Relaxed point defects in AgInW2O8 (P2/c)

Each is one defect in a periodic cell, named by the atoms that it adds and removes. Nearby atoms may have rearranged, and its site needn't be the most stable one. Unless it was free, the lattice is the bulk crystal's, which may come from another functional.

O in place of one W atom (Ag8In8O65W15, charge -4), loosely relaxed in r2SCAN:
96
Lattice="0.1492 5.8404 -10.0766 -0.1492 5.8404 10.0766 10.2703 5.8404 -0.0025" pbc="T T T"
W 7.762 9.82 -8.868
O 8.943 10.937 -8.23
O 4.211 8.701 -7.949
O 6.742 9.417 -7.261
O 2.124 5.929 -7.15
O 3.063 6.809 -6.722
In 5.02 10.311 -6.437
Ag 10.359 10.674 -6.301
O 8.806 12.379 -5.666
O 3.932 6.156 -5.516
O 8.667 9.272 -5.333
O 4.013 9.217 -5.01
O 6.617 8.111 -4.795
O 6.379 10.87 -4.631
O 1.507 5.021 -4.426
O 1.596 8.317 -4.403
In 4.948 7.155 -3.959
W 2.714 3.96 -3.761
W 2.604 9.641 -3.816
W 7.637 9.791 -3.834
Ag 10.308 12.722 -3.776
O 8.773 10.937 -3.166
O 3.954 5.177 -3.083
O 4.001 11.016 -2.961
O 8.577 8.201 -2.841
O 8.533 14.033 -2.817
O 3.822 8.243 -2.621
O 6.544 9.397 -2.269
O 1.764 3.498 -2.23
O 6.286 6.631 -2.111
O 1.856 9.452 -1.996
O 6.344 12.423 -2.01
O 1.478 6.74 -1.824
Ag 0.039 4.781 -1.276
In 5.095 4.879 -1.296
W 7.583 7.705 -1.337
Ag 0.024 10.657 -1.306
W 7.593 13.554 -1.27
In 5.05 10.577 -1.246
W 2.609 7.867 -1.112
O 8.698 6.553 -0.661
O 8.746 12.428 -0.612
O 3.954 6.649 -0.508
O 4.005 12.465 -0.463
O 3.74 3.595 -0.409
O 8.567 9.257 -0.328
O 8.549 15.154 -0.33
O 3.78 9.388 -0.084
O 6.483 8.13 0.237
O 6.518 13.986 0.3
O 1.82 2.371 0.387
O 1.569 5.134 0.462
O 6.322 5.108 0.508
O 1.728 8.294 0.476
O 6.388 10.915 0.453
O 1.483 10.95 0.551
Ag 0.013 6.843 1.218
W 7.607 9.767 1.193
In 5.03 7.002 1.292
Ag 0.09 1.122 1.37
W 2.595 3.988 1.368
W 2.614 9.957 1.44
In 5.012 12.908 1.384
O 8.751 10.877 1.895
O 4.14 10.957 1.91
O 3.839 5.349 2.001
O 8.504 8.155 2.21
O 8.565 14.045 2.186
O 3.75 8.277 2.374
O 1.55 3.647 2.733
O 6.472 9.332 2.755
O 1.642 9.287 2.9
O 6.262 6.567 3.005
O 6.319 12.443 3.04
O 1.404 6.61 3.118
W 7.52 7.681 3.746
W 7.637 13.56 3.733
W 2.572 7.684 3.83
In 5.082 10.494 3.778
Ag 10.198 10.528 3.87
O 8.76 12.41 4.404
O 3.842 6.479 4.463
O 8.415 9.257 4.737
O 3.717 9.256 4.83
O 6.371 8.082 5.309
O 1.642 8.175 5.371
O 6.234 10.913 5.54
O 1.514 5.162 5.645
In 4.949 6.782 6.267
W 7.464 9.767 6.282
Ag -0.06 6.872 6.364
O 8.632 10.892 6.921
O 3.69 8.18 7.283
O 6.355 9.406 7.849
O 1.387 6.727 8.247
W 2.618 7.805 8.871

O in place of one W atom (Ag8In8O65W15, charge -6), loosely relaxed in r2SCAN:
96
Lattice="0.1492 5.8404 -10.0766 -0.1492 5.8404 10.0766 10.2703 5.8404 -0.0025" pbc="T T T"
W 7.744 9.805 -8.869
O 8.862 10.992 -8.262
O 4.148 8.7 -7.906
O 1.35 5.962 -7.435
O 6.733 9.395 -7.249
O 1.658 6.911 -6.48
In 5.037 10.362 -6.477
Ag 10.276 10.477 -6.341
O 4.355 6.436 -5.743
O 8.754 12.339 -5.692
O 8.72 9.332 -5.312
O 4.001 9.373 -5.021
O 6.704 8.136 -4.784
O 6.397 10.891 -4.617
O 1.557 4.973 -4.472
O 1.534 8.512 -4.35
Ag 0.159 6.84 -4.12
In 4.982 7.112 -3.994
W 2.734 3.921 -3.754
W 2.65 9.745 -3.798
W 7.668 9.827 -3.825
O 8.809 10.973 -3.157
O 3.973 5.153 -3.103
O 4.032 11.054 -2.885
O 8.611 8.249 -2.819
O 8.567 13.957 -2.779
O 3.858 8.244 -2.684
O 6.565 9.427 -2.252
O 1.774 3.484 -2.222
O 6.313 6.647 -2.133
O 1.939 9.475 -1.953
O 6.359 12.395 -1.982
O 1.514 6.739 -1.934
Ag 0.051 4.813 -1.327
In 5.128 4.851 -1.329
W 7.569 7.748 -1.343
Ag 0.03 10.609 -1.323
W 2.644 7.839 -1.183
In 5.084 10.604 -1.183
W 7.607 13.526 -1.225
O 8.695 6.591 -0.676
O 3.989 6.617 -0.578
O 8.751 12.395 -0.546
O 3.759 3.607 -0.41
O 4.028 12.482 -0.389
O 8.554 9.3 -0.304
O 8.557 15.131 -0.32
O 3.865 9.327 -0.071
O 6.483 8.149 0.232
O 6.504 13.948 0.322
O 1.825 2.404 0.398
O 1.554 5.136 0.419
O 1.777 8.186 0.434
O 1.51 10.798 0.412
O 6.289 5.097 0.49
O 6.356 10.926 0.535
Ag 10.245 6.946 1.052
Ag 0.019 6.851 1.249
In 5.03 6.991 1.237
W 7.612 9.781 1.239
W 2.565 4.005 1.37
W 2.61 9.87 1.392
In 4.978 12.899 1.533
O 8.768 10.88 1.934
O 3.832 5.36 1.959
O 3.97 11.009 1.976
O 8.457 8.169 2.2
O 8.637 14.132 2.217
O 3.774 8.238 2.358
O 1.544 3.8 2.765
O 6.446 9.361 2.796
O 1.686 9.236 2.902
O 6.228 6.549 2.983
O 6.517 12.436 2.958
O 1.419 6.594 3.129
W 7.49 7.665 3.737
W 2.594 7.673 3.825
In 5.077 10.545 3.835
W 7.699 13.58 3.757
Ag 10.197 10.529 3.964
O 8.855 12.464 4.447
O 3.888 6.484 4.464
O 8.467 9.194 4.747
O 3.739 9.249 4.83
O 6.393 8.059 5.328
O 1.67 8.149 5.38
O 6.35 10.849 5.595
O 1.578 5.306 5.72
In 4.981 6.774 6.282
W 7.552 9.7 6.309
Ag -0.041 6.919 6.445
O 8.73 10.826 6.955
O 3.725 8.163 7.306
O 6.397 9.367 7.869
O 1.412 6.743 8.301
W 2.665 7.814 8.909

O in place of one W atom (Ag8In8O65W15, charge -3, atomic moments summing to 0.9 μB), loosely relaxed in r2SCAN:
96
Lattice="0.1492 5.8404 -10.0766 -0.1492 5.8404 10.0766 10.2703 5.8404 -0.0025" pbc="T T T"
W 7.787 9.807 -8.882
O 8.964 10.912 -8.211
O 4.161 8.546 -7.945
O 6.732 9.381 -7.294
O 2.019 6.434 -6.809
In 5.041 10.255 -6.43
Ag 10.358 10.649 -6.293
O 2.874 7.144 -6.205
O 8.835 12.412 -5.685
O 3.946 6.288 -5.508
O 8.666 9.25 -5.355
O 3.977 9.239 -5.014
O 6.611 8.109 -4.817
O 6.39 10.862 -4.642
O 1.529 5.02 -4.449
O 1.529 8.37 -4.371
In 5.049 7.102 -3.877
W 7.645 9.772 -3.854
W 2.716 3.946 -3.756
W 2.59 9.665 -3.815
Ag 10.282 12.703 -3.779
O 8.784 10.911 -3.177
O 3.957 5.153 -3.075
O 4.009 11.014 -2.973
O 8.547 14.066 -2.852
O 8.579 8.187 -2.846
O 3.816 8.206 -2.656
O 6.535 9.365 -2.293
O 1.763 3.479 -2.231
O 6.306 6.597 -2.081
O 1.883 9.447 -1.975
O 6.374 12.416 -2.03
O 1.493 6.698 -1.877
Ag 0.043 4.756 -1.262
In 5.101 4.831 -1.285
W 7.597 7.705 -1.331
In 5.08 10.569 -1.28
Ag 0.048 10.661 -1.289
W 7.616 13.564 -1.308
W 2.626 7.812 -1.167
O 8.727 6.573 -0.642
O 8.776 12.441 -0.648
O 3.954 6.611 -0.519
O 4.008 12.42 -0.498
O 3.766 3.536 -0.404
O 8.533 9.289 -0.342
O 8.575 15.167 -0.347
O 3.832 9.348 -0.111
O 6.481 8.125 0.234
O 6.548 13.99 0.264
O 1.815 2.334 0.376
O 1.73 8.249 0.431
O 1.605 5.076 0.458
O 6.349 5.102 0.502
O 6.314 10.926 0.485
O 1.497 10.972 0.691
Ag 0.017 6.775 1.192
W 7.578 9.768 1.194
Ag 0.026 1.161 1.302
In 5.057 6.939 1.282
In 5.076 12.864 1.305
W 2.614 3.92 1.373
W 2.642 9.832 1.352
O 8.713 10.891 1.883
O 3.887 5.261 1.996
O 3.948 11.022 2
O 8.487 8.19 2.196
O 8.566 14.021 2.166
O 3.76 8.235 2.332
O 1.561 3.633 2.749
O 6.44 9.33 2.747
O 1.711 9.368 2.901
O 6.285 6.561 3
O 6.309 12.411 3.029
O 1.414 6.663 3.081
W 7.515 7.692 3.743
W 7.631 13.542 3.708
W 2.597 7.698 3.827
In 5.069 10.522 3.753
Ag 10.207 10.543 3.851
O 3.848 6.491 4.448
O 8.752 12.397 4.391
O 8.393 9.303 4.716
O 3.72 9.293 4.806
O 6.375 8.085 5.298
O 1.651 8.181 5.358
O 6.19 10.937 5.532
O 1.518 5.197 5.642
In 4.965 6.776 6.256
W 7.457 9.794 6.265
Ag -0.064 6.879 6.35
O 8.604 10.927 6.918
O 3.679 8.161 7.259
O 6.358 9.396 7.83
O 1.381 6.696 8.246
W 2.621 7.777 8.86

O in place of one W atom (Ag8In8O65W15, charge -5, atomic moments summing to 0.9 μB), loosely relaxed in r2SCAN:
96
Lattice="0.1492 5.8404 -10.0766 -0.1492 5.8404 10.0766 10.2703 5.8404 -0.0025" pbc="T T T"
W 7.747 9.811 -8.867
O 8.854 11.002 -8.26
O 4.135 8.685 -7.911
O 1.427 6.122 -7.374
O 6.732 9.395 -7.259
O 1.635 7.083 -6.464
In 5.027 10.338 -6.468
Ag 10.308 10.518 -6.343
O 4.359 6.424 -5.776
O 8.76 12.333 -5.68
O 8.72 9.336 -5.315
O 3.987 9.344 -5.017
O 6.701 8.133 -4.798
O 6.386 10.88 -4.62
O 1.563 5.034 -4.473
O 1.531 8.462 -4.313
Ag 0.074 6.861 -3.95
In 4.967 7.123 -4.025
W 2.714 3.943 -3.767
W 2.632 9.725 -3.793
W 7.662 9.816 -3.833
O 3.975 5.148 -3.122
O 8.789 10.962 -3.144
O 4.023 11.042 -2.893
O 8.602 8.237 -2.829
O 8.563 13.956 -2.771
O 3.853 8.224 -2.683
O 6.559 9.411 -2.259
O 1.771 3.494 -2.236
O 6.306 6.636 -2.144
O 6.354 12.393 -1.977
O 1.512 6.719 -1.918
O 1.938 9.466 -1.942
W 7.563 7.731 -1.355
Ag 0.041 4.786 -1.302
In 5.125 4.847 -1.347
Ag 0.048 10.613 -1.299
W 2.649 7.821 -1.186
In 5.09 10.6 -1.198
W 7.599 13.523 -1.219
O 8.694 6.579 -0.687
O 3.99 6.602 -0.575
O 8.746 12.392 -0.548
O 3.763 3.603 -0.418
O 4.028 12.479 -0.395
O 8.55 9.283 -0.308
O 8.556 15.133 -0.313
O 3.884 9.302 -0.085
O 6.486 8.125 0.232
O 6.514 13.946 0.338
O 1.822 2.408 0.384
O 1.572 5.147 0.412
O 1.787 8.191 0.434
O 6.299 5.083 0.481
O 1.536 10.837 0.468
O 6.354 10.908 0.527
Ag 10.232 6.968 1.043
Ag 0.018 6.842 1.237
In 5.036 6.973 1.239
W 7.609 9.766 1.232
W 2.569 4.006 1.36
W 2.651 9.847 1.366
In 4.984 12.894 1.534
O 8.764 10.866 1.924
O 3.844 5.35 1.968
O 3.99 10.987 1.958
O 8.457 8.151 2.204
O 8.652 14.139 2.224
O 3.775 8.227 2.353
O 1.536 3.806 2.749
O 6.453 9.346 2.799
O 1.705 9.302 2.886
O 6.533 12.435 2.949
O 6.232 6.545 2.993
O 1.414 6.635 3.115
W 7.496 7.653 3.743
W 2.601 7.687 3.827
In 5.094 10.531 3.836
W 7.709 13.575 3.752
Ag 10.191 10.534 3.949
O 8.857 12.459 4.449
O 3.863 6.486 4.472
O 8.467 9.186 4.752
O 3.727 9.258 4.82
O 6.391 8.051 5.327
O 1.654 8.18 5.364
O 6.356 10.849 5.594
O 1.556 5.273 5.705
In 4.976 6.77 6.285
W 7.553 9.701 6.311
Ag -0.037 6.914 6.441
O 8.733 10.818 6.96
O 3.714 8.166 7.294
O 6.397 9.361 7.871
O 1.418 6.739 8.292
W 2.67 7.81 8.898

O in place of one In atom (Ag8In7O65W16, charge -1), loosely relaxed in r2SCAN:
96
Lattice="0.1492 5.8404 -10.0766 -0.1492 5.8404 10.0766 10.2703 5.8404 -0.0025" pbc="T T T"
W 7.72 9.819 -8.763
O 8.888 10.944 -8.17
O 3.818 8.295 -7.716
O 6.607 9.394 -7.25
O 1.616 6.654 -6.943
Ag 0.12 4.78 -6.274
W 2.8 7.761 -6.285
In 5.198 10.598 -6.282
O 8.807 12.387 -5.618
O 4.036 6.576 -5.524
O 8.618 9.339 -5.338
O 3.854 9.394 -5.245
O 6.583 8.144 -4.766
O 1.814 8.268 -4.7
O 6.386 10.935 -4.502
O 1.615 5.078 -4.43
W 2.8 3.966 -3.816
Ag 0.101 6.918 -3.835
In 5.193 6.946 -3.76
W 7.682 9.781 -3.801
W 2.688 9.79 -3.717
O 8.819 10.897 -3.087
O 4.014 5.121 -3.024
O 3.999 10.947 -2.98
O 8.592 14.011 -2.877
O 8.597 8.173 -2.839
O 3.817 8.167 -2.747
O 6.541 9.308 -2.257
O 1.754 3.451 -2.24
O 1.738 9.281 -2.184
O 6.394 12.318 -2.067
O 6.363 6.514 -2.005
O 1.546 6.558 -1.937
W 7.629 13.518 -1.393
W 7.661 7.682 -1.286
Ag 10.277 16.465 -1.346
In 5.196 4.726 -1.236
W 2.662 7.692 -1.23
In 5.175 10.559 -1.217
Ag 10.27 10.608 -1.233
O 8.783 6.507 -0.652
O 8.726 12.444 -0.58
O 3.963 6.559 -0.528
O 4.24 12.627 -0.545
O 3.709 3.632 -0.257
O 8.608 9.189 -0.301
O 3.725 9.372 -0.257
O 8.301 15.085 -0.308
O 6.145 14.043 -0.043
O 6.518 8.069 0.249
O 1.705 8.128 0.307
O 1.753 2.373 0.361
O 6.426 10.796 0.438
O 5.14 13.127 0.465
O 1.434 5.062 0.634
O 6.272 5.111 0.579
O 1.367 10.852 0.596
W 7.619 9.733 1.232
Ag 0.007 1.095 1.266
In 5.092 6.935 1.268
W 2.566 9.776 1.279
Ag 10.202 12.751 1.289
W 2.597 3.987 1.375
O 8.768 10.858 1.91
O 3.873 5.177 2.033
O 3.753 10.902 2.003
O 8.421 14.042 2.127
O 8.494 8.111 2.222
O 3.698 8.14 2.252
O 1.615 9.244 2.837
O 6.442 9.325 2.756
O 1.595 3.549 2.882
O 6.241 6.536 3.053
O 6.351 12.358 3.124
O 1.448 6.556 3.151
In 5.074 10.708 3.616
W 7.523 13.533 3.742
W 2.568 7.714 3.786
W 7.54 7.681 3.758
Ag 10.172 10.606 3.843
O 8.774 12.506 4.409
O 3.871 6.578 4.522
O 8.434 9.275 4.691
O 3.719 9.43 4.725
O 6.397 8.126 5.302
O 1.699 8.201 5.372
O 6.214 10.952 5.504
O 1.426 5.137 5.739
W 7.458 9.791 6.206
In 5.01 6.889 6.305
Ag -0.067 6.903 6.364
O 8.636 10.87 6.91
O 3.726 8.235 7.289
O 6.362 9.335 7.734
O 1.644 6.54 8.308
W 2.528 7.929 8.849

O in place of one In atom (Ag8In7O65W16, charge -3), loosely relaxed in r2SCAN:
96
Lattice="0.1492 5.8404 -10.0766 -0.1492 5.8404 10.0766 10.2703 5.8404 -0.0025" pbc="T T T"
W 7.803 9.771 -8.877
O 8.938 10.926 -8.221
O 3.809 7.128 -8.002
O 4.156 8.523 -7.766
O 6.728 9.426 -7.25
O 1.51 6.735 -6.815
W 2.879 7.752 -6.361
Ag 0.121 4.772 -6.331
In 5.242 10.573 -6.35
O 8.815 12.41 -5.62
O 4.069 6.568 -5.486
O 3.853 9.371 -5.345
O 8.644 9.362 -5.301
O 6.594 8.175 -4.761
O 1.898 8.175 -4.698
O 1.609 5.07 -4.498
O 6.384 10.953 -4.539
W 2.753 3.959 -3.8
In 5.247 6.911 -3.763
Ag 0.085 6.974 -3.85
W 2.7 9.736 -3.773
W 7.669 9.819 -3.795
O 4.032 5.1 -3.054
O 4.01 10.893 -3.077
O 8.794 10.958 -3.101
O 3.862 8.144 -2.772
O 8.587 8.237 -2.818
O 8.561 14.06 -2.836
O 1.779 3.509 -2.281
O 1.784 9.276 -2.201
O 6.528 9.383 -2.237
O 1.576 6.565 -1.997
O 6.385 6.563 -1.979
O 6.34 12.389 -2.029
In 5.195 4.736 -1.259
W 2.698 7.684 -1.274
W 7.669 7.746 -1.267
Ag 0.053 10.613 -1.287
Ag 10.275 10.615 -1.312
In 5.139 10.647 -1.198
W 7.566 13.566 -1.24
O 3.858 12.337 -0.696
O 3.983 6.529 -0.557
O 8.805 6.602 -0.615
O 8.743 12.451 -0.583
O 3.726 3.578 -0.345
O 3.771 9.31 -0.28
O 8.586 9.273 -0.292
O 8.629 15.181 -0.341
O 6.536 14.085 0.188
O 1.764 2.41 0.326
O 1.718 8.111 0.258
O 6.516 8.13 0.273
O 6.337 5.114 0.527
O 6.398 10.872 0.484
O 1.455 5.169 0.554
O 1.477 10.873 0.612
W 2.6 4.019 1.193
In 5.138 6.898 1.23
W 7.596 9.792 1.249
Ag 0.058 1.092 1.29
W 2.605 9.7 1.26
Ag 10.222 12.77 1.282
O 3.911 5.146 1.941
O 8.768 10.889 1.941
O 3.849 10.673 2.054
O 3.687 8.022 2.212
O 8.509 8.153 2.223
O 8.521 14.054 2.157
O 1.721 3.476 2.745
O 1.618 9.179 2.796
O 6.464 9.354 2.785
O 6.268 6.553 3.03
O 1.463 6.505 3.172
O 6.384 12.369 3.161
In 5.099 10.698 3.722
W 7.551 13.575 3.732
Ag -0.05 4.724 3.796
W 2.595 7.678 3.781
W 7.549 7.704 3.751
O 8.804 12.55 4.419
O 3.898 6.53 4.497
O 8.479 9.286 4.712
O 3.732 9.357 4.723
O 6.411 8.141 5.286
O 1.69 8.192 5.333
O 6.256 10.924 5.57
O 1.408 5.046 5.665
In 5.036 6.886 6.282
Ag -0.088 6.963 6.281
W 7.552 9.759 6.274
O 8.671 10.924 6.924
O 3.668 8.148 7.251
O 6.379 9.357 7.8
O 1.283 6.705 8.16
W 2.556 7.718 8.821

O in place of one In atom (Ag8In7O65W16, charge -5), loosely relaxed in r2SCAN:
96
Lattice="0.1492 5.8404 -10.0766 -0.1492 5.8404 10.0766 10.2703 5.8404 -0.0025" pbc="T T T"
W 7.761 9.808 -8.88
O 8.883 10.963 -8.19
O 3.817 8.274 -7.787
O 6.683 9.461 -7.231
O 1.505 6.738 -6.969
Ag 10.363 10.593 -6.354
W 2.759 7.784 -6.349
In 5.249 10.641 -6.3
O 4.027 6.595 -5.641
O 8.769 12.357 -5.518
O 3.898 9.411 -5.292
O 8.596 9.46 -5.197
O 6.586 8.246 -4.677
O 1.849 8.277 -4.737
O 1.6 5.139 -4.58
O 6.352 11.003 -4.456
W 2.784 4.03 -3.923
In 5.214 6.882 -3.899
Ag 10.325 12.861 -3.782
W 2.837 9.788 -3.704
W 7.598 9.871 -3.641
O 4.028 5.162 -3.108
O 8.782 10.981 -2.985
O 4.078 10.883 -2.928
O 3.846 8.114 -2.818
O 8.536 8.237 -2.798
O 8.532 14.121 -2.827
O 1.785 3.617 -2.367
O 1.778 9.243 -2.221
O 6.533 9.481 -2.079
O 1.609 6.514 -2.044
O 6.301 6.607 -2.04
O 6.356 12.438 -1.925
Ag 10.246 16.421 -1.591
In 5.13 4.799 -1.264
W 2.664 7.679 -1.294
W 7.643 7.684 -1.259
Ag 10.287 10.588 -1.211
W 7.62 13.627 -1.216
O 3.744 12.465 -0.831
O 8.659 6.38 -0.733
In 5.201 10.845 -0.665
O 8.875 12.581 -0.598
O 3.986 6.586 -0.533
O 3.698 3.618 -0.334
O 8.602 15.265 -0.343
O 8.877 8.926 -0.222
O 3.611 9.366 -0.206
O 1.601 7.971 0.199
O 6.565 14.117 0.223
O 1.705 2.453 0.335
O 6.571 8.122 0.301
O 7.16 10.827 0.28
O 6.293 5.149 0.528
O 1.089 10.687 0.45
O 1.497 5.12 0.628
Ag 0.036 1.027 1.116
W 2.291 9.659 1.216
W 2.621 3.964 1.316
In 5.114 6.953 1.256
W 7.944 9.661 1.296
O 5.118 11.522 1.252
Ag 10.195 12.708 1.394
O 3.937 5.148 1.985
O 9.145 10.69 2.063
O 3.656 8.119 2.211
O 3.076 10.827 2.231
O 8.527 14.138 2.179
O 8.629 7.972 2.314
O 1.356 8.927 2.737
O 6.623 9.371 2.719
O 1.627 3.581 2.854
O 6.245 6.587 3.045
O 1.568 6.379 3.249
In 5.034 10.849 3.171
O 6.486 12.47 3.339
W 2.585 7.683 3.773
W 7.566 7.681 3.806
W 7.624 13.717 3.812
Ag -0.013 4.741 4.106
O 8.929 12.7 4.429
O 3.931 6.606 4.551
O 3.698 9.477 4.594
O 8.454 9.245 4.733
O 6.383 8.118 5.329
O 1.693 8.235 5.312
O 6.155 10.886 5.437
O 1.537 5.128 5.792
W 7.396 9.789 6.215
Ag 10.174 12.866 6.293
In 5.018 6.884 6.411
O 8.545 10.97 6.798
O 3.646 8.245 7.19
O 6.333 9.413 7.803
O 1.15 6.858 8.159
W 2.457 7.873 8.777

O in place of one In atom (Ag8In7O65W16, charge -4, atomic moments summing to 0.9 μB), loosely relaxed in r2SCAN:
96
Lattice="0.1492 5.8404 -10.0766 -0.1492 5.8404 10.0766 10.2703 5.8404 -0.0025" pbc="T T T"
W 7.763 9.802 -8.879
O 8.882 10.957 -8.19
O 3.826 8.26 -7.786
O 6.678 9.435 -7.241
O 1.529 6.721 -6.965
W 2.777 7.773 -6.344
In 5.248 10.617 -6.312
Ag 10.356 10.613 -6.336
O 4.037 6.585 -5.618
O 8.789 12.38 -5.546
O 3.901 9.396 -5.289
O 8.601 9.44 -5.23
O 6.588 8.216 -4.705
O 1.854 8.27 -4.734
O 1.601 5.14 -4.546
O 6.355 10.988 -4.473
W 2.758 4.019 -3.876
In 5.21 6.887 -3.869
Ag 10.325 12.871 -3.783
W 2.811 9.783 -3.717
W 7.624 9.859 -3.689
O 4.026 5.148 -3.09
O 8.781 10.982 -3.02
O 4.071 10.884 -2.938
O 3.847 8.118 -2.802
O 8.541 8.244 -2.798
O 8.527 14.114 -2.83
O 1.781 3.598 -2.335
O 1.775 9.256 -2.226
O 6.53 9.462 -2.11
O 1.59 6.538 -2.016
O 6.316 6.596 -2.026
O 6.345 12.427 -1.947
Ag 10.245 16.441 -1.539
In 5.133 4.778 -1.251
W 2.671 7.689 -1.28
W 7.623 7.71 -1.265
Ag 0.026 4.77 -1.229
W 7.602 13.615 -1.22
In 5.186 10.759 -0.856
O 3.762 12.418 -0.763
O 8.687 6.468 -0.682
O 8.851 12.564 -0.6
O 3.982 6.577 -0.531
O 3.704 3.593 -0.323
O 8.595 15.257 -0.347
O 8.806 9.049 -0.234
O 3.635 9.365 -0.236
O 1.636 8.024 0.228
O 6.555 14.103 0.221
O 1.706 2.436 0.335
O 6.542 8.156 0.29
O 7.013 10.907 0.337
O 6.299 5.148 0.53
O 1.153 10.733 0.467
O 1.501 5.115 0.626
Ag 0.02 1.047 1.151
W 2.354 9.708 1.228
W 2.62 3.959 1.314
In 5.115 6.949 1.257
W 7.878 9.709 1.286
O 5.115 11.264 1.255
Ag 10.21 12.725 1.361
O 3.933 5.146 1.983
O 9.077 10.735 2.048
O 3.688 8.155 2.222
O 3.218 10.908 2.177
O 8.525 14.119 2.176
O 8.594 8.025 2.286
O 1.427 9.048 2.748
O 6.595 9.366 2.749
O 1.637 3.573 2.858
O 6.25 6.576 3.045
O 1.543 6.465 3.195
O 6.469 12.42 3.271
In 5.046 10.76 3.368
W 2.606 7.707 3.777
W 7.558 7.69 3.795
W 7.596 13.67 3.783
Ag -0.012 4.758 4.052
O 8.896 12.67 4.435
O 3.916 6.595 4.537
O 3.702 9.46 4.623
O 8.456 9.258 4.738
O 6.382 8.121 5.315
O 1.691 8.242 5.311
O 6.16 10.887 5.449
O 1.537 5.132 5.753
W 7.421 9.785 6.23
Ag 10.174 12.857 6.292
In 5.021 6.885 6.381
O 8.545 10.975 6.836
O 3.644 8.216 7.216
O 6.33 9.399 7.802
O 1.186 6.828 8.151
W 2.484 7.829 8.804

Ag in place of one O atom (Ag9In8O63W16, charge +1), loosely relaxed in r2SCAN:
96
Lattice="0.1492 5.8404 -10.0766 -0.1492 5.8404 10.0766 10.2703 5.8404 -0.0025" pbc="T T T"
W 7.706 9.768 -8.855
O 8.856 10.872 -8.158
O 3.869 8.056 -7.909
O 6.543 9.333 -7.328
Ag 0.593 7.174 -6.349
Ag 10.329 10.36 -6.347
In 5.272 10.679 -6.338
W 3.103 7.988 -6.22
O 8.778 12.442 -5.651
O 4.017 6.569 -5.559
O 8.555 9.284 -5.369
O 3.849 9.488 -5.298
O 6.497 8.149 -4.797
O 1.941 8.299 -4.605
O 6.378 10.97 -4.522
O 1.539 5.069 -4.434
W 2.7 3.964 -3.752
W 7.632 9.781 -3.816
In 5.185 6.924 -3.712
W 2.6 9.847 -3.649
Ag 10.322 12.722 -3.639
O 8.785 10.888 -3.137
O 3.981 5.137 -3.046
O 3.983 10.982 -3.044
O 8.547 8.184 -2.86
O 8.558 14.036 -2.862
O 3.845 8.223 -2.711
O 6.513 9.333 -2.281
O 1.761 3.482 -2.208
O 1.751 9.38 -2.087
O 6.354 6.531 -1.974
O 6.349 12.382 -1.999
O 1.564 6.639 -1.922
In 5.161 4.718 -1.272
W 7.631 7.715 -1.296
In 5.139 10.561 -1.291
Ag 10.279 10.595 -1.3
W 7.63 13.55 -1.304
W 2.709 7.73 -1.201
Ag 10.242 16.442 -1.22
O 8.77 6.592 -0.618
O 8.778 12.435 -0.627
O 3.963 6.532 -0.536
O 3.938 12.389 -0.538
O 3.777 3.525 -0.281
O 8.547 9.3 -0.339
O 8.515 15.132 -0.322
O 3.826 9.336 -0.21
O 6.497 8.155 0.239
O 6.472 13.986 0.227
O 1.722 2.411 0.315
O 1.769 8.188 0.351
O 6.313 5.113 0.513
O 1.49 5.155 0.548
O 6.325 10.931 0.488
O 1.531 10.904 0.619
Ag 0.025 0.978 1.131
W 2.607 4.016 1.219
In 5.103 6.944 1.222
W 7.617 9.782 1.207
In 5.162 12.689 1.204
W 2.669 9.78 1.305
Ag 10.233 12.806 1.268
O 3.943 5.118 1.948
O 8.748 10.908 1.893
O 3.922 10.964 2.023
O 8.483 8.201 2.195
O 8.448 14.011 2.206
O 3.758 8.158 2.288
O 1.805 3.578 2.837
O 1.715 9.312 2.848
O 6.455 9.361 2.753
O 6.256 6.583 3.004
O 6.235 12.368 3.039
O 1.456 6.608 3.132
W 7.497 7.759 3.736
Ag -0.051 4.747 3.773
W 2.605 7.717 3.818
In 5.092 10.558 3.788
W 7.509 13.535 3.753
O 8.647 12.418 4.438
O 3.887 6.56 4.517
O 8.446 9.317 4.713
O 3.697 9.372 4.792
O 6.364 8.18 5.258
O 1.663 8.208 5.36
O 6.228 10.969 5.574
O 1.354 5.146 5.706
In 5.024 6.93 6.314
W 7.513 9.802 6.268
Ag 10.151 12.801 6.302
O 8.649 10.914 6.962
O 3.658 8.172 7.309
O 6.371 9.337 7.79
O 1.36 6.627 8.188
W 2.527 7.735 8.843
